Relaxed structures: I41/amd ScVO4(100) on Imma MgB7(011)

2 cells of ScVO4(100) on 2 of MgB7(011), with [001] along [100]; the film is strained by −2.6% and −2.7% in the plane and +2.0% along its normal. The learned potential PET-MAD placed the film on the substrate, for up to three pairs of terminations. DFT then relaxed up to 6 Å on each side of the interface, with the rest of the substrate held and the rest of the film rigid, and the same atoms of each slab alone.

The interface (168 B, 24 Mg, 96 O, 24 Sc and 24 V atoms), relaxed in r2SCAN+rVV10:
336
Lattice="5.9545 0 0 0 13.1902 0 0 0 53.76" pbc="T T F"
B 1.6 0.401 7.501
B 4.358 0.41 7.502
B 2.128 2.179 7.457
B 3.829 2.177 7.452
B 1.381 7.005 7.502
B 4.578 6.996 7.501
B 0.851 8.772 7.452
B 5.105 8.774 7.457
Mg 3 4.418 7.6
Mg 0.023 11.013 7.6
B 5.952 5.987 7.742
B 2.975 12.582 7.742
B 0.001 0.289 8.033
B 2.978 6.884 8.033
B 2.978 1.001 8.377
B 0.91 2.99 8.427
B 5.045 2.989 8.428
B 0.001 7.596 8.377
B 2.068 9.584 8.428
B 3.888 9.585 8.427
B 0.002 4.529 8.667
B 2.979 11.124 8.667
B 5.954 1.719 9.25
B 2.977 8.314 9.25
B 1.452 4.094 9.707
B 4.506 4.096 9.71
B 1.529 10.691 9.71
B 4.429 10.69 9.707
B 2.978 4.867 9.843
Mg 1.512 6.505 9.799
Mg 4.441 6.507 9.8
B 0.001 11.462 9.843
Mg 1.464 13.102 9.8
Mg 4.489 13.1 9.799
B 2.978 1.473 10.142
B 1.466 2.366 10.095
B 4.488 2.367 10.097
B 0.001 8.069 10.142
B 1.511 8.962 10.097
B 4.444 8.961 10.095
B 0.001 4.807 10.516
B 2.978 11.402 10.516
B 0.001 1.979 11.091
B 2.978 8.574 11.091
B 0.92 3.521 11.361
B 5.037 3.521 11.363
B 2.977 5.556 11.444
B 0 6.387 11.403
B 2.059 10.116 11.363
B 3.897 10.116 11.361
B 0 12.151 11.444
B 2.977 12.982 11.403
B 0 0.638 12.178
B 2.977 7.233 12.178
B 1.506 6.164 12.299
B 4.448 6.164 12.299
B 1.471 12.759 12.299
B 4.484 12.759 12.299
Mg 2.977 1.877 12.353
B 2.05 4.406 12.449
B 3.904 4.406 12.449
Mg 0 8.472 12.353
B 0.927 11.001 12.449
B 5.027 11.001 12.449
B 0.927 0.485 13.72
B 5.027 0.485 13.72
B 2.05 7.08 13.72
B 3.904 7.08 13.72
Mg 0 3.014 13.816
Mg 2.977 9.609 13.816
B 1.506 5.321 13.87
B 4.448 5.321 13.87
B 1.471 11.916 13.87
B 4.484 11.916 13.87
B 2.977 4.253 13.991
B 0 10.848 13.991
B 0 5.15 14.727
B 2.977 5.938 14.739
B 2.977 11.745 14.727
B 0 12.534 14.739
B 2.05 1.345 14.827
B 3.904 1.345 14.827
B 0.927 7.94 14.827
B 5.027 7.94 14.827
B 2.977 2.877 15.06
B 0 9.472 15.06
B 2.977 0.075 15.681
B 0 6.67 15.681
B 1.506 2.495 16.065
B 4.448 2.495 16.065
B 0 3.369 16.111
B 1.471 9.09 16.065
B 4.483 9.09 16.065
B 2.977 9.964 16.111
Mg 1.489 4.928 16.28
Mg 4.466 4.928 16.28
Mg 1.489 11.523 16.28
Mg 4.466 11.523 16.28
B 2.977 6.487 16.448
B 0 13.082 16.448
B 1.506 0.765 16.494
B 4.448 0.765 16.494
B 1.471 7.36 16.494
B 4.483 7.36 16.494
B 2.977 3.185 16.878
B 0 9.78 16.878
B 2.977 0.383 17.499
B 0 6.978 17.499
B 2.05 1.915 17.732
B 3.904 1.915 17.732
B 0.927 8.51 17.732
B 5.027 8.51 17.732
B 0 3.917 17.82
B 2.977 4.706 17.832
B 2.977 10.512 17.82
B 0 11.301 17.832
B 0 5.603 18.568
B 2.977 12.198 18.568
Mg 0 0.247 18.743
B 1.471 4.534 18.69
B 4.483 4.534 18.69
Mg 2.977 6.842 18.743
B 1.506 11.129 18.69
B 4.448 11.129 18.69
B 0.927 2.775 18.84
B 5.027 2.775 18.84
B 2.05 9.371 18.84
B 3.904 9.371 18.84
B 0.927 5.45 20.11
B 5.027 5.45 20.11
B 2.05 12.045 20.11
B 3.904 12.045 20.11
Mg 2.977 1.383 20.206
Mg 0 7.979 20.206
B 1.471 3.691 20.26
B 4.484 3.691 20.26
B 1.506 10.286 20.26
B 4.448 10.286 20.26
B 0 2.623 20.382
B 2.977 9.218 20.382
B 2.977 3.516 21.129
B 5.95 4.298 21.115
B 5.951 10.104 21.138
B 2.979 10.884 21.124
B 2.051 6.336 21.214
B 3.901 6.333 21.213
B 0.924 12.915 21.194
B 5.03 12.908 21.205
B 5.952 1.253 21.434
B 2.98 7.866 21.46
B 2.974 5.05 22.065
B 0.006 11.637 22.061
B 1.466 0.879 22.429
B 4.486 0.873 22.449
B 2.973 1.739 22.484
B 1.501 7.477 22.48
B 4.44 7.478 22.47
B 5.949 8.358 22.535
Mg 1.489 3.32 22.735
Mg 4.434 3.325 22.745
Mg 1.483 9.908 22.733
B 5.95 4.895 22.751
Mg 4.479 9.941 22.769
B 2.981 11.498 22.799
B 1.463 12.343 22.846
B 1.516 5.738 22.867
B 4.436 5.744 22.857
B 4.507 12.337 22.881
B 5.952 1.55 23.262
B 2.971 8.136 23.329
B 2.968 5.318 23.924
B 0.041 11.95 23.88
B 0.927 0.29 24.079
B 5.031 0.297 24.121
B 2.043 6.846 24.122
B 3.894 6.862 24.131
B 2.954 2.291 24.257
B 5.923 3.014 24.303
B 5.901 8.902 24.341
B 2.909 9.669 24.416
Mg 5.83 5.264 24.906
B 2.97 3.915 24.989
B 4.299 9.007 24.979
Mg 2.91 12.153 24.976
B 4.365 2.881 25.117
B 1.493 2.95 25.132
B 0.091 10.698 25.126
B 2.042 1.11 25.163
B 3.9 1.166 25.22
B 0.869 7.593 25.175
B 5.094 7.589 25.274
B 1.402 9.523 25.279
O 1.293 1.844 26.28
O 5.396 11.135 26.331
O 1.365 8.376 26.354
O 5.826 4.686 26.73
O 2.232 12.4 27.06
V 1.113 11.115 27.365
V 5.625 1.402 27.467
O 2.265 5.945 27.516
V 5.625 7.919 27.534
O 4.528 0.127 27.765
Sc 2.722 1.353 27.789
Sc 4.037 4.627 27.784
V 1.17 4.684 27.859
O 4.531 6.678 27.876
O 2.348 10.042 27.907
O 4.675 2.638 28.038
Sc 2.751 7.965 27.951
O 4.623 9.183 27.95
Sc 4.139 11.246 27.959
O 2.283 3.404 28.066
O 0.859 1.131 28.735
O 0.857 7.851 28.844
O 0.169 11.317 28.82
O 0.32 4.862 29.268
O 3.029 1.3 29.897
O 3.808 4.753 29.89
O 3.847 11.355 29.943
O 3.049 7.93 29.951
O 5.29 0.109 31.133
Sc 1.145 1.371 31.053
O 5.278 2.656 31.054
Sc 1.169 7.957 31.09
O 5.29 9.276 31.097
O 1.667 9.985 31.142
Sc 5.781 11.289 31.119
V 4.156 1.377 31.165
O 1.678 3.367 31.214
V 2.76 4.676 31.216
O 5.312 6.715 31.19
V 4.194 7.982 31.205
V 2.758 11.279 31.241
O 1.636 12.548 31.22
Sc 5.739 4.679 31.266
O 1.679 5.967 31.32
O 3.175 1.379 32.517
O 3.841 4.679 32.517
O 3.175 7.974 32.517
O 3.841 11.274 32.517
O 0.864 1.38 33.308
O 0.198 4.678 33.309
O 0.864 7.976 33.308
O 0.198 11.273 33.309
O 4.665 0.11 34.643
Sc 2.808 1.38 34.641
V 5.78 1.381 34.641
O 4.659 2.65 34.638
O 2.353 3.407 34.636
V 1.237 4.678 34.641
Sc 4.209 4.677 34.641
O 2.355 5.949 34.645
O 4.665 6.705 34.643
Sc 2.808 7.975 34.641
V 5.78 7.976 34.641
O 4.659 9.245 34.638
O 2.353 10.002 34.636
V 1.237 11.273 34.641
Sc 4.209 11.272 34.641
O 2.355 12.544 34.645
O 0.864 1.382 35.974
O 0.198 4.677 35.974
O 0.864 7.977 35.974
O 0.198 11.272 35.974
O 3.175 1.38 36.765
O 3.841 4.678 36.765
O 3.175 7.975 36.765
O 3.841 11.273 36.765
O 5.33 0.109 38.093
Sc 1.232 1.38 38.098
V 4.215 1.381 38.097
O 5.333 2.651 38.102
O 1.687 3.407 38.1
V 2.803 4.679 38.097
Sc 5.785 4.678 38.098
O 1.681 5.947 38.095
O 5.33 6.704 38.093
Sc 1.232 7.975 38.098
V 4.215 7.976 38.097
O 5.333 9.246 38.102
O 1.687 10.002 38.1
V 2.803 11.274 38.097
Sc 5.785 11.273 38.098
O 1.681 12.542 38.095
O 3.175 1.379 39.43
O 3.841 4.679 39.431
O 3.175 7.974 39.43
O 3.841 11.274 39.431
O 0.864 1.38 40.221
O 0.198 4.678 40.222
O 0.864 7.976 40.221
O 0.198 11.273 40.222
O 4.68 0.096 41.535
V 5.778 1.38 41.537
O 4.677 2.662 41.534
O 2.341 3.392 41.53
V 1.243 4.677 41.536
O 2.342 5.961 41.535
O 4.68 6.691 41.535
V 5.778 7.975 41.537
O 4.677 9.258 41.534
O 2.341 9.988 41.53
V 1.243 11.272 41.536
O 2.342 12.556 41.535
Sc 2.827 1.38 41.567
Sc 4.197 4.677 41.563
Sc 2.827 7.975 41.567
Sc 4.197 11.272 41.563
O 0.879 1.381 42.862
O 0.191 4.675 42.862
O 0.879 7.976 42.862
O 0.191 11.271 42.862
O 3.217 1.379 43.67
O 3.805 4.671 43.666
O 3.217 7.974 43.67
O 3.805 11.266 43.666
Sc 1.263 1.377 44.894
Sc 5.763 4.675 44.897
Sc 1.263 7.972 44.894
Sc 5.763 11.27 44.897
O 5.349 0.112 45.129
V 4.186 1.378 45.082
O 5.349 2.643 45.132
O 1.677 3.41 45.133
V 2.841 4.674 45.08
O 1.677 5.94 45.128
O 5.349 6.707 45.129
V 4.186 7.973 45.082
O 5.349 9.238 45.132
O 1.677 10.005 45.133
V 2.841 11.27 45.08
O 1.677 12.535 45.128
O 3.006 1.376 46.243
O 4.023 4.678 46.241
O 3.006 7.971 46.243
O 4.023 11.273 46.241

The strained slab of I41/amd ScVO4(100) alone (96 O, 24 Sc and 24 V atoms), relaxed in r2SCAN+rVV10:
144
Lattice="5.9545 0 0 0 13.1902 0 0 0 33.6" pbc="T T F"
O 0.934 1.425 6.923
O 5.871 4.72 6.923
O 0.934 8.021 6.923
O 5.87 11.316 6.923
O 4.54 0.159 8.054
V 5.709 1.425 8.085
O 4.54 2.69 8.055
O 2.261 3.456 8.06
V 1.092 4.722 8.088
O 2.261 5.988 8.059
O 4.54 6.754 8.054
V 5.709 8.02 8.085
O 4.54 9.285 8.054
O 2.26 10.051 8.06
V 1.092 11.317 8.089
O 2.26 12.583 8.059
Sc 2.682 1.424 8.267
Sc 4.12 4.722 8.269
Sc 2.682 8.02 8.267
Sc 4.12 11.317 8.269
O 0.708 1.424 9.503
O 0.133 4.723 9.503
O 0.707 8.02 9.503
O 0.132 11.318 9.503
O 3.047 1.425 10.31
O 3.75 4.724 10.311
O 3.047 8.02 10.31
O 3.75 11.319 10.311
O 5.205 0.14 11.635
Sc 1.106 1.426 11.598
V 4.107 1.426 11.632
O 5.205 2.713 11.635
O 1.591 3.437 11.635
V 2.688 4.724 11.631
Sc 5.69 4.724 11.598
O 1.59 6.01 11.634
O 5.205 6.735 11.635
Sc 1.105 8.021 11.598
V 4.107 8.021 11.631
O 5.205 9.308 11.635
O 1.591 10.032 11.635
V 2.688 11.319 11.632
Sc 5.689 11.319 11.598
O 1.59 12.605 11.634
O 3.064 1.426 12.947
O 3.73 4.725 12.948
O 3.064 8.021 12.947
O 3.73 11.32 12.948
O 0.753 1.427 13.738
O 0.087 4.724 13.739
O 0.753 8.022 13.738
O 0.087 11.319 13.739
O 4.554 0.156 15.074
Sc 2.697 1.426 15.071
V 5.669 1.427 15.071
O 4.548 2.696 15.068
O 2.242 3.453 15.067
V 1.126 4.724 15.071
Sc 4.098 4.724 15.071
O 2.244 5.995 15.075
O 4.554 6.751 15.074
Sc 2.697 8.021 15.071
V 5.669 8.023 15.071
O 4.548 9.291 15.068
O 2.242 10.048 15.067
V 1.126 11.319 15.071
Sc 4.098 11.319 15.071
O 2.244 12.59 15.075
O 0.753 1.428 16.404
O 0.087 4.723 16.404
O 0.753 8.023 16.404
O 0.087 11.318 16.404
O 3.064 1.426 17.196
O 3.73 4.724 17.195
O 3.064 8.021 17.196
O 3.73 11.319 17.195
O 5.219 0.155 18.523
Sc 1.121 1.426 18.528
V 4.104 1.427 18.528
O 5.222 2.698 18.532
O 1.576 3.453 18.53
V 2.692 4.725 18.528
Sc 5.675 4.724 18.528
O 1.57 5.993 18.525
O 5.219 6.75 18.523
Sc 1.121 8.021 18.528
V 4.104 8.022 18.528
O 5.222 9.293 18.532
O 1.576 10.049 18.53
V 2.692 11.32 18.528
Sc 5.675 11.319 18.528
O 1.57 12.588 18.525
O 3.064 1.426 19.86
O 3.73 4.725 19.861
O 3.064 8.021 19.86
O 3.73 11.32 19.861
O 0.753 1.427 20.651
O 0.087 4.724 20.652
O 0.753 8.022 20.651
O 0.087 11.319 20.652
O 4.569 0.142 21.966
Sc 2.716 1.426 21.998
V 5.667 1.426 21.968
O 4.566 2.709 21.964
O 2.229 3.439 21.96
V 1.132 4.724 21.966
Sc 4.086 4.723 21.994
O 2.231 6.007 21.965
O 4.569 6.737 21.966
Sc 2.716 8.021 21.998
V 5.667 8.021 21.968
O 4.566 9.304 21.964
O 2.229 10.034 21.96
V 1.132 11.319 21.966
Sc 4.086 11.318 21.994
O 2.231 12.602 21.965
O 0.768 1.427 23.293
O 0.08 4.722 23.293
O 0.768 8.022 23.293
O 0.08 11.317 23.293
O 3.106 1.425 24.101
O 3.694 4.717 24.096
O 3.106 8.02 24.101
O 3.694 11.312 24.096
Sc 1.152 1.424 25.324
Sc 5.652 4.721 25.328
Sc 1.152 8.019 25.324
Sc 5.652 11.316 25.328
V 4.075 1.424 25.512
V 2.73 4.721 25.51
V 4.075 8.019 25.512
V 2.73 11.316 25.51
O 5.238 0.158 25.559
O 5.238 2.689 25.562
O 1.566 3.456 25.563
O 1.566 5.986 25.558
O 5.238 6.753 25.559
O 5.238 9.284 25.562
O 1.566 10.051 25.563
O 1.566 12.581 25.558
O 2.895 1.422 26.673
O 3.912 4.724 26.671
O 2.895 8.017 26.673
O 3.912 11.319 26.671
